Relaxed point defects in Ca3Al3SbSi2O14 (P321)

Each is one defect in a periodic cell, named by the atoms that it adds and removes. Nearby atoms may have rearranged, and its site needn't be the most stable one. Unless it was free, the lattice is the bulk crystal's, which may come from another functional.

One interstitial Ni atom (Al9Ca9NiO42Sb3Si6, charge +1, atomic moments summing to 1 μB), loosely relaxed in r2SCAN:
70
Lattice="4.0095 -6.9446 4.9198 -8.0189 0 4.9198 -4.0095 -6.9446 -4.9198" pbc="T T T"
Al -2.985 -8.689 -2.484
Al -6.07 -7 -2.537
Al -2.96 -5.159 -2.459
O -7.42 -6.023 -1.792
O -3.358 -10.186 -1.626
O -1.447 -4.738 -1.649
O -2.579 -7.57 -1.191
O -4.093 -5.303 -1.11
O -5.439 -7.674 -1.03
Ca -5.451 -3.62 -0.106
Sb -0.077 -13.85 0.012
Ca -1.735 -10.88 -0.01
Ca -5.743 -9.877 0.041
Ca -8.82 -7.315 0.023
Ca -0.591 -6.965 0.007
Sb -3.949 -6.911 0.03
Ni -6.7 -5.893 -0.005
Ca -1.703 -2.964 0.009
O -4.09 -11.538 0.968
O -7.946 -4.714 1.03
O 0.01 -4.573 1.025
O -1.345 -12.889 1.186
O -4.146 -8.506 1.168
O -10.629 -6.312 1.178
O -2.526 -6.297 1.219
O -5.263 -6.032 1.268
O -0.284 -1.476 1.289
O -7.538 -10.682 1.531
O -9.527 -9.061 1.536
O 0.908 -8.036 1.521
O -3.484 -3.718 1.545
O -3.061 -1.204 1.528
O 0.63 -10.627 1.577
O -1.466 -9.088 1.573
O -7.093 -8.149 1.612
O -5.473 -2.05 1.595
Si 0.038 -9.236 2.202
Si -4.001 -2.329 2.245
Si -8.054 -9.311 2.255
Al -2.967 -8.746 2.455
Al -6.036 -7.043 2.513
Al 1.938 -6.942 2.464
Al -2.999 -5.152 2.47
Al -6.996 -1.806 2.459
Si -4.098 -11.57 2.567
Si -7.956 -4.686 2.646
Si -0.016 -4.587 2.629
O -5.588 -11.562 3.237
O -3.293 -10.31 3.242
O -7.157 -5.943 3.332
O 0.801 -5.854 3.276
O -1.52 -4.652 3.282
O -7.275 -3.342 3.283
O -8.237 -12.303 3.742
O -8.099 -9.296 3.848
O 0.083 -9.198 3.804
O -5.239 -7.968 3.758
O 2.664 -7.867 3.778
O -2.517 -7.697 3.799
O -4.154 -5.451 3.752
O -4.008 -2.36 3.842
O -6.686 -0.673 3.756
Ca -5.724 -9.941 4.932
Sb -3.978 -7.013 4.94
Ca -0.574 -6.903 4.947
Ca -5.685 -4.079 4.934
O -4.169 -8.594 6.103
O -2.556 -6.334 6.118
O -5.25 -6.061 6.113
Al -3.058 -5.186 7.354

One interstitial Ni atom (Al9Ca9NiO42Sb3Si6, charge +3, atomic moments summing to 1 μB), loosely relaxed in r2SCAN:
70
Lattice="4.0095 -6.9446 4.9198 -8.0189 0 4.9198 -4.0095 -6.9446 -4.9198" pbc="T T T"
Al -5.909 -7.094 -2.592
Al -2.977 -8.672 -2.479
Al -2.991 -5.137 -2.514
O -3.396 -10.123 -1.555
O -7.231 -6.023 -1.641
O -2.517 -7.584 -1.177
O -4.064 -5.34 -1.117
O -5.502 -7.579 -0.873
Ca -9.052 -7.277 -0.052
Ca -1.729 -10.819 0.024
Ca -5.438 -3.692 -0.029
Ca -1.795 -2.966 0.011
Ca -5.594 -9.928 0.108
Ca -0.541 -7.042 0.058
Sb -3.801 -6.892 0.06
Ni -6.629 -6.407 0.054
O -7.787 -5.214 0.944
O -0.007 -4.343 1.027
O -4.071 -11.566 1.112
O -10.711 -6.311 1.138
O -1.419 -12.817 1.164
O -4.091 -8.448 1.202
O -2.458 -6.171 1.211
O -5.272 -6.001 1.199
O 0.508 -10.637 1.538
O -9.496 -9.004 1.548
O -0.441 -1.299 1.521
O -7.375 -10.536 1.578
O -1.502 -9.028 1.624
O 0.914 -8.084 1.561
O -7.029 -7.926 1.551
O -3.55 -3.695 1.597
O -5.491 -1.964 1.552
O -3.099 -1.169 1.598
Si -7.976 -9.151 2.204
Si -0.006 -9.25 2.247
Si -4.062 -2.288 2.278
Al -7.027 -12.041 2.449
Al -7.017 -1.875 2.425
Al 1.913 -6.918 2.45
Al -2.997 -5.109 2.51
Al -2.994 -8.745 2.569
Al -5.861 -6.941 2.646
Si -7.896 -4.862 2.569
Si -0.042 -4.504 2.625
Si -4.044 -11.598 2.711
O -7.137 -3.509 3.023
O -9.431 -4.717 3.066
O 0.757 -5.806 3.199
O -1.539 -4.598 3.322
O -5.534 -11.706 3.381
O -3.262 -10.324 3.361
O -7.134 -6.011 3.44
O -4.314 -5.6 3.589
O -8.252 -12.28 3.693
O -5.116 -8.079 3.719
O 0.071 -9.289 3.843
O -7.982 -9.135 3.804
O -2.477 -7.638 3.84
O -6.872 -0.867 3.84
O 2.513 -7.821 3.854
O -4.127 -2.323 3.874
Ca -5.906 -9.846 4.921
Sb 3.822 -6.86 4.918
Ca -5.743 -4.061 4.896
Sb -3.963 -7.03 4.973
Ca -0.538 -6.88 4.972
O -4.232 -8.595 6.136
O -2.584 -6.255 6.122
O -5.3 -6.061 6.051

One interstitial F atom (Al9Ca9FO42Sb3Si6, charge -1), loosely relaxed in r2SCAN:
70
Lattice="4.0095 -6.9446 4.9198 -8.0189 0 4.9198 -4.0095 -6.9446 -4.9198" pbc="T T T"
Al -2.938 -8.727 -2.477
Al -2.977 -5.232 -2.532
Al -6.065 -6.928 -2.412
O -1.471 -4.822 -1.701
O -3.264 -10.268 -1.649
O -7.149 -5.849 -1.514
O -5.287 -7.899 -1.16
O -2.539 -7.612 -1.175
O -4.15 -5.408 -1.219
Ca -8.739 -7.301 -0.127
Ca -1.704 -10.995 0.009
Sb -3.987 -6.958 -0.007
Ca -0.543 -6.883 -0.035
Ca -5.645 -3.94 -0.028
Ca -1.577 -3.099 -0.034
Sb -0.068 -0.111 -0.03
Ca -5.726 -9.921 0.059
O -3.992 -11.596 1.115
O -10.658 -6.402 1.119
O -0.052 -4.703 1.059
O -1.297 -13 1.184
O -4.136 -8.523 1.174
O -2.532 -6.29 1.164
O -5.251 -6 1.161
O -0.168 -1.657 1.203
O -7.666 -3.631 1.294
F -8.199 -5.87 1.387
O -7.383 -10.674 1.646
O 0.642 -10.646 1.565
O -1.509 -9.172 1.588
O -9.441 -9.076 1.571
O -7.001 -8.157 1.597
O 0.853 -8.061 1.566
O -3.317 -3.647 1.57
O -5.511 -2.211 1.632
O -3.21 -1.031 1.669
Si -0.007 -9.288 2.237
Si -7.962 -9.288 2.275
Si -4.009 -2.325 2.254
Al -6.05 -6.918 2.437
Al -2.917 -5.137 2.44
Al -7.149 -2.064 2.372
Al -6.973 -12.169 2.503
Al -2.978 -8.725 2.482
Si -7.962 -4.618 2.598
Si -4.012 -11.588 2.721
Si 0.056 -4.682 2.652
O -3.398 -10.205 3.349
O 0.912 -5.923 3.272
O -1.435 -4.763 3.346
O -5.506 -11.721 3.395
O -6.974 -5.727 3.38
O -7.534 -3.289 3.624
O -6.706 -0.774 3.636
O -8.239 -12.421 3.697
O -5.245 -7.818 3.741
O -4.104 -5.301 3.716
O -0.064 -9.301 3.835
O -2.569 -7.613 3.792
O -7.988 -9.251 3.874
O 2.543 -7.931 3.853
O -3.985 -2.391 3.859
Ca -0.539 -6.961 4.894
Sb -4.003 -6.827 4.926
Ca -5.764 -3.993 4.887
Ca -5.696 -9.777 4.95
O -2.511 -6.216 6.042
O -5.355 -5.896 6.032
O -4.417 -8.176 6.327
Al -5.929 -7.032 7.296

One interstitial F atom (Al9Ca9FO42Sb3Si6, charge +1), loosely relaxed in r2SCAN:
70
Lattice="4.0095 -6.9446 4.9198 -8.0189 0 4.9198 -4.0095 -6.9446 -4.9198" pbc="T T T"
Al -2.821 -5.237 -2.57
Al -2.982 -8.636 -2.504
Al -6.127 -6.868 -2.475
O -3.347 -10.134 -1.606
O -7.137 -5.736 -1.546
O -1.471 -4.878 -1.512
O -4.187 -5.227 -1.368
O -2.61 -7.419 -1.254
O -5.283 -7.729 -1.185
O -4.173 -3.761 -1.069
Ca -8.638 -7.024 -0.057
Ca -1.717 -10.944 -0.01
Ca -5.763 -9.815 -0.011
Ca -0.545 -6.967 0.016
Sb -3.994 -6.903 0.03
Ca -1.536 -3.084 0.044
Ca -6.139 -4.045 0.137
O -1.317 -12.973 1.13
O -4.013 -11.511 1.081
O -4.099 -8.489 1.144
O -10.579 -6.412 1.12
O -2.545 -6.198 1.136
O -8.124 -4.696 1.126
O 0.029 -4.607 1.073
O -5.286 -5.967 1.151
O -0.202 -1.577 1.166
O 0.791 -10.656 1.549
O -7.44 -10.615 1.592
O -9.506 -9.049 1.564
O 0.862 -8.15 1.589
O -7.102 -8.048 1.56
O -3.165 -3.558 1.694
O -5.52 -2.366 1.666
O -3.324 -0.94 1.663
O -1.478 -9.287 1.751
Si -8.026 -9.227 2.244
Si 0.038 -9.419 2.337
Si -4.008 -2.292 2.287
Al 1.925 -6.997 2.432
Al -6.035 -6.939 2.437
Al -7.039 -12.112 2.458
Al -2.99 -8.724 2.503
Al -2.908 -5.114 2.497
Al -7.016 -1.82 2.461
Si -4.068 -11.524 2.68
Si -8.021 -4.677 2.722
Si 0.064 -4.577 2.672
O -5.552 -11.72 3.322
O -7.111 -5.878 3.345
O 0.947 -5.799 3.313
O -3.54 -10.144 3.384
O -1.409 -4.774 3.386
O -7.444 -3.293 3.368
O -8.208 -12.315 3.746
O -5.233 -7.862 3.684
O 2.739 -7.941 3.682
O -2.522 -7.545 3.718
O -4.134 -5.346 3.736
O -6.594 -0.665 3.707
O -8.053 -9.192 3.845
F 0.087 -8.579 3.812
O -3.992 -2.287 3.899
Ca -5.758 -9.832 4.862
Sb 3.968 -6.971 4.871
Sb -3.986 -6.947 4.903
Ca -0.61 -6.645 4.942
Ca -5.649 -3.973 4.926
O -4.103 -8.576 6.018
O -2.577 -6.277 6.095
O -5.31 -6.073 6.066

One interstitial F atom (Al9Ca9FO42Sb3Si6, charge +3), loosely relaxed in r2SCAN:
70
Lattice="4.0095 -6.9446 4.9198 -8.0189 0 4.9198 -4.0095 -6.9446 -4.9198" pbc="T T T"
Al -2.942 -8.665 -2.509
Al -6.089 -6.951 -2.505
Al -2.903 -5.219 -2.447
O -3.328 -10.207 -1.7
O -7.094 -5.792 -1.604
O -1.4 -4.883 -1.582
O -5.288 -7.874 -1.251
O -2.502 -7.602 -1.159
O -4.086 -5.38 -1.153
Ca -5.775 -9.888 -0.054
Ca -5.91 -4.234 -0.058
Ca -1.776 -10.929 -0.027
Ca -8.621 -6.973 -0.015
Sb -3.98 -7.016 -0.033
Ca -0.562 -6.888 -0.03
Ca -1.48 -3.083 -0.013
O -4.14 -8.675 0.992
O -7.97 -4.724 1.05
O -0.058 -4.688 1.018
O -1.359 -13.012 1.077
O -3.998 -11.484 1.083
O -0.143 -1.595 1.116
O -10.584 -6.384 1.215
O -5.192 -6.028 1.158
O 0.741 -10.696 1.499
O -7.035 -8.07 1.507
O -2.611 -6.608 1.464
O -3.351 -3.656 1.518
O -7.391 -10.624 1.596
O -9.434 -9.045 1.6
O 0.839 -8.02 1.581
O -5.668 -2.263 1.584
O -3.295 -1.016 1.564
O -1.49 -9.28 1.814
Si 0.087 -9.348 2.08
Si -4.043 -2.319 2.167
Si -7.944 -9.223 2.254
Al -3.121 -8.676 2.423
Al -5.975 -6.98 2.385
Al -2.97 -5.146 2.419
Al -6.996 -12.086 2.496
Al 1.953 -6.941 2.457
Si -7.94 -4.72 2.649
Si 0.025 -4.622 2.614
Si -4.014 -11.538 2.682
O -5.491 -11.777 3.34
O -7.022 -5.912 3.318
O 0.898 -5.837 3.323
O -1.46 -4.783 3.311
O -7.388 -3.309 3.3
O -3.492 -10.159 3.371
O -4.793 -7.829 3.446
O -8.225 -12.32 3.721
F 0.476 -9.447 3.675
O -6.538 -0.628 3.731
O -4.041 -5.293 3.808
O -4.16 -2.346 3.756
O -7.824 -9.145 3.854
O -2.273 -7.901 4.031
O -1.411 -8.668 4.733
Ca -5.621 -9.951 4.822
Sb -7.993 -13.878 4.905
Ca -5.67 -3.874 4.916
Sb -4.069 -6.815 4.985
Ca -0.506 -6.477 5.039
O -4.191 -8.492 5.971
O -5.422 -5.987 6.041
O -2.593 -6.28 6.115
Al -3.277 -8.649 7.484
O -5.073 -7.961 8.446

One interstitial F atom (Al9Ca9FO42Sb3Si6, atomic moments summing to 0.9 μB), loosely relaxed in r2SCAN:
70
Lattice="4.0095 -6.9446 4.9198 -8.0189 0 4.9198 -4.0095 -6.9446 -4.9198" pbc="T T T"
Al -2.98 -8.675 -2.479
Al -6.081 -6.928 -2.454
Al -3.013 -5.186 -2.528
O -3.381 -10.16 -1.592
O -7.145 -5.802 -1.573
O -1.529 -4.803 -1.647
O -4.23 -5.443 -1.264
O -5.299 -7.862 -1.172
O -2.539 -7.606 -1.151
Ca -1.646 -10.915 -0.01
Ca -5.743 -9.857 -0.007
Ca -8.641 -6.994 -0.027
Sb -3.987 -6.956 0.002
Ca -0.566 -7.046 0.018
Ca -5.855 -4.114 0.041
Ca -1.58 -3.105 0.038
Sb -0.037 -0.047 -0.017
O -1.329 -12.989 1.137
O -4.024 -11.481 1.11
O -2.542 -6.257 1.146
O -8.007 -4.692 1.054
O 0.011 -4.622 1.073
O -4.151 -8.513 1.187
O -10.614 -6.407 1.196
O -5.262 -6.028 1.194
O -0.194 -1.606 1.18
O 0.557 -10.692 1.457
O 1.027 -8.218 1.502
O -7.395 -10.62 1.601
O -9.517 -9.117 1.569
O -7.147 -8.042 1.571
O -5.498 -2.351 1.628
O -3.253 -1.015 1.625
O -1.472 -9.138 1.654
O -3.219 -3.641 1.705
Si -8.029 -9.253 2.239
Si 0.037 -9.315 2.285
Si -3.994 -2.322 2.285
Al -6.987 -1.836 2.449
Al -6.997 -12.098 2.491
Al -2.972 -8.689 2.486
Al -6.066 -6.955 2.456
Al 1.925 -6.999 2.463
Al -2.931 -5.203 2.52
Si -4.015 -11.516 2.711
Si -8.042 -4.679 2.652
Si 0.052 -4.597 2.674
O -7.18 -5.893 3.335
O 0.99 -5.761 3.322
O -7.438 -3.312 3.334
O -5.509 -11.685 3.357
O -3.388 -10.161 3.379
O -1.42 -4.815 3.389
F -0.137 -8.051 3.513
O -5.312 -7.866 3.746
O 2.709 -7.939 3.73
O -2.613 -7.472 3.701
O -6.592 -0.698 3.734
O -8.167 -12.338 3.763
O 0.154 -10.114 3.797
O -8.046 -9.241 3.839
O -4.173 -5.327 3.775
O -4.01 -2.271 3.892
Ca -5.761 -9.844 4.935
Sb -4.033 -6.937 4.932
Ca -5.734 -3.997 4.923
Ca -0.614 -6.567 5.025
O -4.114 -8.552 6.054
O -2.598 -6.281 6.13
O -5.334 -6.05 6.096

One interstitial F atom (Al9Ca9FO42Sb3Si6, charge +2, atomic moments summing to 0.9 μB), loosely relaxed in r2SCAN:
70
Lattice="4.0095 -6.9446 4.9198 -8.0189 0 4.9198 -4.0095 -6.9446 -4.9198" pbc="T T T"
Al -2.947 -8.676 -2.498
Al -6.065 -6.939 -2.488
Al -2.925 -5.247 -2.489
O -3.361 -10.177 -1.644
O -7.079 -5.798 -1.567
O -1.435 -4.908 -1.602
O -5.272 -7.853 -1.225
O -2.517 -7.574 -1.188
O -4.12 -5.349 -1.193
Ca -1.689 -10.962 -0.099
Ca -5.783 -9.847 -0.06
Ca -8.616 -7.027 -0.033
Sb -3.978 -6.949 -0.043
Ca -0.565 -6.857 -0.043
Ca -5.853 -4.144 -0.002
Ca -1.48 -3.076 -0.029
O -0.026 -4.663 1.044
O -1.305 -12.979 1.121
O -3.96 -11.463 1.116
O -4.168 -8.579 1.052
O -7.973 -4.644 1.053
O -10.579 -6.396 1.157
O -5.221 -6.021 1.164
O -0.153 -1.603 1.151
O -2.555 -6.438 1.282
O 0.781 -10.696 1.471
O -7.357 -10.627 1.614
O -9.461 -9.109 1.587
O -7.099 -8.05 1.579
O 0.806 -8.002 1.632
O -3.211 -3.624 1.571
O -3.293 -0.994 1.615
O -1.467 -9.352 1.737
O -5.53 -2.445 1.679
Si 0.104 -9.373 2.08
Si -3.988 -2.338 2.24
Si -7.976 -9.255 2.272
Al -3.059 -8.837 2.339
Al -6.002 -6.958 2.415
Al -2.923 -5.138 2.424
Al -6.976 -12.126 2.463
Al 1.957 -6.926 2.492
Al -7.006 -1.837 2.457
Si 0.029 -4.597 2.64
Si -4.003 -11.569 2.71
Si -7.976 -4.682 2.653
O -5.486 -11.815 3.344
O -7.045 -5.858 3.318
O 0.934 -5.777 3.342
O -3.499 -10.175 3.4
O -1.439 -4.81 3.357
O -7.473 -3.287 3.361
O -5.078 -7.872 3.628
O -8.211 -12.381 3.675
F 0.408 -9.547 3.681
O 2.705 -7.92 3.725
O -2.478 -7.713 3.704
O -4.076 -5.365 3.743
O -6.576 -0.682 3.7
O -3.973 -2.346 3.849
O -7.955 -9.235 3.877
O -1.552 -8.437 4.408
Ca -5.579 -9.952 4.841
Ca -5.665 -3.912 4.876
Sb -8.027 -0.04 4.887
Sb -4.082 -6.861 4.976
Ca -0.441 -6.48 5.061
O -2.564 -6.28 6.047
O -4.141 -8.491 6.057
O -5.392 -5.993 6.065

One interstitial Fe atom (Al9Ca9FeO42Sb3Si6, charge +2, atomic moments summing to 3.9 μB), loosely relaxed in r2SCAN:
70
Lattice="4.0095 -6.9446 4.9198 -8.0189 0 4.9198 -4.0095 -6.9446 -4.9198" pbc="T T T"
Al -5.969 -7.073 -2.57
Al -3.033 -8.688 -2.468
Al -3.015 -5.173 -2.435
O -7.288 -5.979 -1.746
O -3.424 -10.165 -1.589
O -1.516 -4.798 -1.566
O -2.609 -7.557 -1.192
O -4.204 -5.322 -1.113
O -5.461 -7.738 -1.009
Ca -5.339 -3.414 -0.18
Sb -0.085 -13.789 0.005
Ca -1.747 -10.852 -0.008
Ca -5.718 -9.91 0.037
Ca -8.881 -7.43 0.033
Ca -0.647 -6.986 0.022
Sb -3.991 -6.938 0.026
Ca -1.679 -2.915 0.013
Fe -6.81 -5.675 0.061
O -4.054 -11.546 0.969
O -0.02 -4.501 1.031
O -8.022 -4.742 1.132
O -1.362 -12.85 1.173
O -4.163 -8.512 1.191
O -10.634 -6.306 1.189
O -2.592 -6.309 1.226
O -5.364 -6.044 1.226
O -0.385 -1.37 1.376
O 0.942 -8.025 1.461
O -3.477 -3.693 1.543
O -7.477 -10.616 1.567
O 0.625 -10.621 1.607
O -9.57 -9.1 1.567
O -1.45 -9.044 1.596
O -3.138 -1.162 1.572
O -7.189 -8.035 1.667
O -5.521 -2.105 1.661
Si 0.071 -9.197 2.181
Si -8.074 -9.276 2.283
Si -4.029 -2.329 2.28
Al -7.036 -12.099 2.43
Al 1.949 -6.933 2.435
Al -2.97 -8.727 2.47
Al -3.008 -5.135 2.462
Al -7.055 -1.814 2.489
Si -4.051 -11.567 2.561
Al -6.046 -7.009 2.582
Si -0.032 -4.573 2.63
Si -8.028 -4.687 2.768
O -5.529 -11.597 3.25
O 0.82 -5.832 3.237
O -3.246 -10.318 3.254
O -1.527 -4.707 3.302
O -7.144 -5.896 3.419
O -7.4 -3.31 3.354
O -5.214 -7.987 3.749
O -4.201 -5.507 3.692
O -8.194 -12.237 3.752
O 0.185 -9.102 3.779
O 2.68 -7.823 3.771
O -2.483 -7.744 3.85
O -6.71 -0.672 3.768
O -8.113 -9.266 3.878
O -4.026 -2.407 3.877
Ca -5.811 -9.901 4.909
Sb -3.96 -7.022 4.947
Ca -0.543 -6.82 4.932
Ca -5.704 -4.099 4.933
O -4.193 -8.592 6.109
O -2.54 -6.296 6.099
O -5.214 -6.036 6.114

One interstitial Fe atom (Al9Ca9FeO42Sb3Si6, charge +4, atomic moments summing to 1.9 μB), loosely relaxed in r2SCAN:
70
Lattice="4.0095 -6.9446 4.9198 -8.0189 0 4.9198 -4.0095 -6.9446 -4.9198" pbc="T T T"
Sb -4.022 -6.943 -4.71
Al -3.014 -8.756 -2.385
Al -6.103 -6.911 -2.388
Al -2.954 -5.162 -2.38
O -3.483 -10.232 -1.54
O -7.154 -5.771 -1.545
O -1.438 -4.828 -1.539
O -5.336 -7.86 -1.136
O -2.577 -7.608 -1.142
O -4.164 -5.346 -1.13
Ca -5.47 -9.967 -0.058
Ca -0.683 -6.689 -0.056
Ca -5.926 -4.186 -0.055
Ca -1.878 -11.045 -0.008
Sb -4.027 -6.941 0.036
Ca -8.645 -6.756 -0.005
Ca -1.53 -3.047 0.003
O -4.038 -11.576 1.083
O -7.412 -10.514 1.137
O 0.775 -8.094 1.131
O -8.028 -4.616 1.087
O 0 -4.643 1.089
O -5.414 -2.244 1.141
O -1.317 -12.93 1.231
O -4.226 -8.497 1.228
O -10.561 -6.288 1.228
O -2.577 -6.341 1.23
O -5.271 -5.993 1.232
O -0.191 -1.605 1.232
O 0.695 -10.638 1.638
O -1.566 -9.3 1.602
O -9.587 -9.178 1.623
O -7.302 -7.886 1.622
O -3.173 -3.628 1.64
O -3.178 -1.007 1.617
Si -8.025 -9.264 2.029
Si -0.015 -9.24 2.024
Si -4.023 -2.32 2.031
Al -2.994 -8.702 2.464
Al -6.06 -6.956 2.471
Al -3.001 -5.179 2.476
Al -7.062 -11.491 2.605
Al 1.436 -7.301 2.605
Al -6.433 -2.043 2.608
Si -4.033 -11.519 2.682
Si -0.046 -4.665 2.69
Si -7.977 -4.649 2.687
O -5.51 -11.671 3.373
O -3.456 -10.153 3.366
O 0.848 -5.852 3.377
O -7.077 -5.825 3.377
O -1.51 -4.877 3.382
O -7.375 -3.29 3.376
O -7.695 -9.901 3.497
O 0.35 -8.614 3.489
O -4.742 -2.283 3.5
O -8.163 -12.443 3.688
O 2.81 -7.788 3.688
O -6.709 -0.611 3.691
O -5.298 -7.915 3.766
O -2.542 -7.568 3.763
O -4.215 -5.351 3.77
Sb -4.019 -6.946 4.826
Ca -5.639 -9.896 4.979
Ca -0.655 -6.859 4.966
Ca -5.769 -4.075 4.974
O -3.866 -8.4 6.308
O -5.35 -6.347 6.307
O -2.833 -6.091 6.311
Fe -4.019 -6.948 7.431

One interstitial Fe atom (Al9Ca9FeO42Sb3Si6, atomic moments summing to 3.8 μB), loosely relaxed in r2SCAN:
70
Lattice="4.0095 -6.9446 4.9198 -8.0189 0 4.9198 -4.0095 -6.9446 -4.9198" pbc="T T T"
Sb -4.096 -6.961 -4.82
Al -2.849 -8.523 -2.498
Al -6.07 -7.003 -2.364
Al -2.88 -5.285 -2.373
O -3.14 -10.382 -1.775
O -7.122 -5.848 -1.498
O -1.486 -4.617 -1.526
O -4.111 -5.542 -1.156
O -5.382 -7.959 -1.044
O -2.575 -7.971 -0.841
Ca -5.596 -4.055 -0.06
Ca -0.594 -6.968 -0.018
Ca -8.722 -6.865 -0.01
Ca -5.674 -10.043 0.093
Sb -4.026 -7.075 0.079
Ca -1.717 -2.911 0.063
Ca -1.814 -10.95 0.217
O -0.066 -4.652 0.929
O -8.155 -4.519 1.046
O -3.978 -11.539 1.144
O -2.56 -6.351 1.214
O -5.257 -6 1.186
O -1.42 -12.951 1.258
O -4.236 -8.58 1.329
O -5.546 -2.186 1.393
O -0.272 -1.644 1.378
O 0.939 -8.245 1.506
O -3.44 -3.654 1.543
O 0.6 -10.817 1.568
O -9.429 -9.312 1.606
O -1.46 -9.173 1.647
O -7.184 -7.929 1.553
O -3.208 -1.065 1.641
O -7.236 -10.6 1.731
O -10.29 -6.768 1.831
Si 0.047 -9.409 2.241
Si -4.106 -2.301 2.195
Si -7.89 -9.203 2.269
Al -2.986 -5.129 2.389
Al -2.943 -8.725 2.506
Al -6.095 -6.856 2.451
Si -0.027 -4.684 2.524
Al -6.795 -12.354 2.565
Si -8.066 -4.485 2.636
Si -3.953 -11.556 2.757
O 0.764 -6.016 3.109
O -1.49 -4.668 3.242
O -7.412 -3.08 3.225
O -7.131 -5.676 3.278
O -5.436 -11.639 3.435
O -3.291 -10.206 3.401
O -8.313 -12.163 3.533
O -4.193 -5.279 3.651
O 0.051 -9.384 3.837
O 2.626 -7.897 3.792
O -5.34 -7.752 3.767
O -2.569 -7.564 3.754
O -4.267 -2.328 3.786
O -7.933 -9.101 3.861
Ca -5.791 -3.93 4.585
Sb -4.009 -6.798 4.85
Ca -5.754 -9.801 4.916
Ca -0.561 -6.988 4.886
O -2.539 -6.005 5.821
O -5.422 -5.928 6.03
O -4.295 -8.248 6.173
Al -2.931 -8.567 7.249
Al -6.005 -7.135 7.268
Fe -5.431 -4.316 7.277
O -2.353 -7.162 8.089

One interstitial Fe atom (Al9Ca9FeO42Sb3Si6, charge -2, atomic moments summing to 3.9 μB), loosely relaxed in r2SCAN:
70
Lattice="4.0095 -6.9446 4.9198 -8.0189 0 4.9198 -4.0095 -6.9446 -4.9198" pbc="T T T"
Al -5.955 -6.853 -2.489
Al -2.954 -8.521 -2.428
Al -2.974 -5.229 -2.449
O -7.175 -5.867 -1.62
O -1.521 -4.66 -1.594
O -3.426 -10.218 -1.535
O -5.03 -7.881 -1.361
O -4.088 -5.389 -1.119
O -2.385 -7.785 -0.903
Ca -1.571 -2.862 -0.108
Ca -1.59 -10.908 0.015
Sb -11.762 -6.955 -0.032
Sb -3.917 -6.974 0.022
Ca -5.679 -4.004 -0.012
Ca -5.643 -9.785 0.067
Ca -8.479 -6.862 0.119
Ca -0.39 -6.805 0.144
O -5.517 -6.189 0.843
O -8.149 -4.642 0.978
O -4.181 -11.575 1.131
O -0.084 -1.604 1.124
O -4.133 -8.504 1.232
O -2.539 -6.251 1.212
O -1.095 -12.832 1.266
O -0.179 -4.566 1.272
O -3.125 -3.567 1.468
O -3.034 -0.948 1.461
O 0.652 -10.697 1.571
O -7.194 -10.65 1.583
O -1.507 -9.263 1.699
O -7.16 -8.044 1.697
O -10.427 -6.708 1.671
O -5.344 -2.263 1.67
O -9.472 -9.395 1.759
O 0.851 -8.128 1.765
Si -3.769 -2.23 2.127
Si -0.001 -9.376 2.334
Si -7.89 -9.347 2.328
Al -3.046 -5.072 2.387
Al -2.984 -8.725 2.548
Al -5.947 -6.747 2.473
Al -7.07 -12.161 2.596
Al 1.902 -6.872 2.582
Si -8.089 -4.573 2.577
Si -4.106 -11.58 2.732
Si -0.211 -4.627 2.889
O -4.629 -5.29 3.071
O -7.439 -3.186 3.103
O -7.287 -5.84 3.208
O -3.428 -10.231 3.379
O 0.572 -5.957 3.449
O -5.572 -11.671 3.482
O -1.712 -4.711 3.517
O -5.267 -7.842 3.683
O 2.834 -7.847 3.696
O -3.589 -2.248 3.728
O -2.514 -7.57 3.763
O -7.864 -9.462 3.923
O -0.012 -9.444 3.929
O -6.203 -1.192 4.056
Ca -5.475 -3.394 4.19
Sb -4.087 -6.787 4.918
Ca -5.657 -9.784 4.969
Ca -0.764 -6.917 5.101
O -6.081 -6.109 5.841
O -4.13 -8.468 6.043
Fe -6.077 -4.391 6.576
O -2.413 -6.692 6.798
Al -2.858 -8.447 7.307
O -4.851 -5.217 7.899

One interstitial Fe atom (Al9Ca9FeO42Sb3Si6, charge -4), loosely relaxed in r2SCAN:
70
Lattice="4.0095 -6.9446 4.9198 -8.0189 0 4.9198 -4.0095 -6.9446 -4.9198" pbc="T T T"
Al -6.01 -6.767 -2.602
Al -3.169 -8.624 -2.454
Al -3.355 -5.17 -2.477
O -4.856 -7.948 -2.021
O -3.567 -10.256 -1.611
O -1.654 -4.865 -1.615
O -7.11 -5.991 -1.412
O -2.521 -7.73 -0.992
O -4.068 -5.163 -0.83
Ca -5.698 -9.607 -0.191
Ca -1.807 -3.049 -0.125
Ca -1.773 -10.9 -0.046
Ca -8.729 -6.966 0.083
Sb -4.099 -7.014 0.079
Sb -0.175 -0.254 0.062
Ca -0.824 -6.864 0.201
Ca -5.778 -3.945 0.208
O 0.234 -2.124 0.775
O -3.932 -9.046 1.1
O -8.099 -4.864 1.071
O -3.902 -11.949 1.154
O -0.343 -4.783 1.183
O -10.735 -6.546 1.412
O -3.155 -0.906 1.447
O -1.245 -9.116 1.52
O 0.983 -7.818 1.479
O -2.783 -6.334 1.472
O -7.173 -10.665 1.598
O 0.928 -10.493 1.633
O -3.298 -3.449 1.576
O -1.103 -12.274 1.719
O -7.203 -8.027 1.651
O -9.491 -9.263 1.806
O -5.26 -5.609 1.807
O -5.511 -2.079 1.815
Si 0.262 -9.107 2.187
Si -7.953 -9.364 2.296
Si -3.948 -2.116 2.326
Al -2.782 -9.005 2.352
Al -3.603 -5.004 2.449
Al -6.207 -6.87 2.549
Al -6.972 -12.283 2.601
Si -3.944 -11.765 2.735
Si -8.193 -4.743 2.667
Si -0.26 -4.688 2.783
O -7.524 -3.345 3.176
O -3.277 -10.405 3.336
O 0.778 -5.876 3.318
O -5.462 -11.815 3.411
O -7.383 -5.944 3.476
O -1.743 -4.793 3.544
O -5.335 -8.025 3.557
O -2.318 -8.04 3.733
O -4.484 -4.09 3.735
O -6.617 -0.493 3.735
O 0.259 -9.046 3.786
O -3.602 -1.691 3.833
O -7.818 -9.505 3.882
Sb -3.877 -7.253 4.608
Ca -5.698 -9.988 4.843
Ca -0.607 -6.981 4.914
Fe -3.477 -5.097 4.999
Ca -6.276 -3.896 5.076
O -3.977 -8.775 5.77
O -5.222 -5.843 5.881
O -2.521 -6.408 6.208
Al -5.851 -6.676 7.324
Al -3.213 -8.634 7.409
O -4.961 -8.077 8.022
O -4.49 -5.446 8.389
